Relaxed surfaces of SrTa2H6 (Cc)

Miller indices refer to the conventional cell with roughly a = 8.9 Å, b = 8.9 Å, c = 6.3 Å, beta = 134.7°. A slab's termination, or an adsorbate's site, needn't be the most stable one. Unless it was free, the lattice is the bulk crystal's, which may come from another functional.

A (22-1) slab (48 H, 8 Sr and 16 Ta atoms), relaxed in r2SCAN with the first 26 atoms held:
72
Lattice="6.3018 0 0 0.0013 8.9988 0 0 0 28.5539" pbc="T T F"
H 5.514 8.886 12.643
H 2.429 2.137 12.71
Sr 5.51 2.249 12.705
Sr 2.368 4.499 12.713
H 5.447 4.606 12.709
Ta 0.89 8.013 12.712
Ta 3.846 8.003 12.712
H 2.364 6.856 12.776
H 0.713 0.399 14.002
H 4.004 0.391 14.004
H 1.068 2.64 14.218
H 3.677 2.62 14.241
Ta 5.511 5.763 14.182
H 0.52 7.13 14.337
Ta 2.36 1.254 14.378
H 4.221 7.148 14.358
H 0.831 4.869 14.546
H 3.886 4.88 14.552
H 2.362 4.387 15.794
Sr 5.517 -0.001 15.864
H 2.295 0.106 15.86
H 5.513 2.356 15.927
Ta 0.693 3.504 15.863
Ta 4.04 3.513 15.863
H 5.579 6.636 15.86
Sr 2.359 6.748 15.856
H 3.513 8.926 7.828
H 0.67 2.2 8.032
H 3.921 2.309 8.02
H 1.194 8.8 8.068
Ta 2.323 1.299 8.364
H 2.27 4.397 8.939
Sr 5.417 0.061 9.384
H 5.926 6.65 9.524
Sr 2.185 6.774 9.509
Ta 0.83 3.285 9.618
Ta 3.775 3.355 9.632
H 2.7 0.111 9.67
H 5.443 2.418 10.027
H 3.768 5.028 10.59
H 0.807 4.836 10.721
H 4.23 7.168 10.979
Ta 5.475 5.731 11.133
H 0.885 8.942 11.063
Ta 2.341 1.107 11.212
H 1.018 2.56 11.265
H 3.611 2.662 11.289
H 4.04 0.394 11.439
H 0.761 6.702 11.378
H 0.907 4.877 17.147
H 3.881 4.734 17.296
H 4.201 7.106 17.283
H 0.494 7.152 17.282
Ta 5.515 5.632 17.357
Ta 2.347 1.235 17.454
H 3.677 2.567 17.458
H 1.096 2.666 17.583
H 4.022 0.421 17.876
H 0.655 0.497 17.962
H 2.329 6.906 18.542
H 5.748 4.583 18.883
Ta 0.662 7.829 18.944
Ta 4.002 7.804 18.94
Sr 5.405 2.246 19.064
H 2.616 2.068 19.152
Sr 2.309 4.535 19.173
H 5.468 8.88 19.645
Ta 5.494 5.786 20.191
H 4.355 4.301 20.517
H 3.85 6.707 20.52
H 0.795 6.776 20.553
H 0.37 4.385 20.683
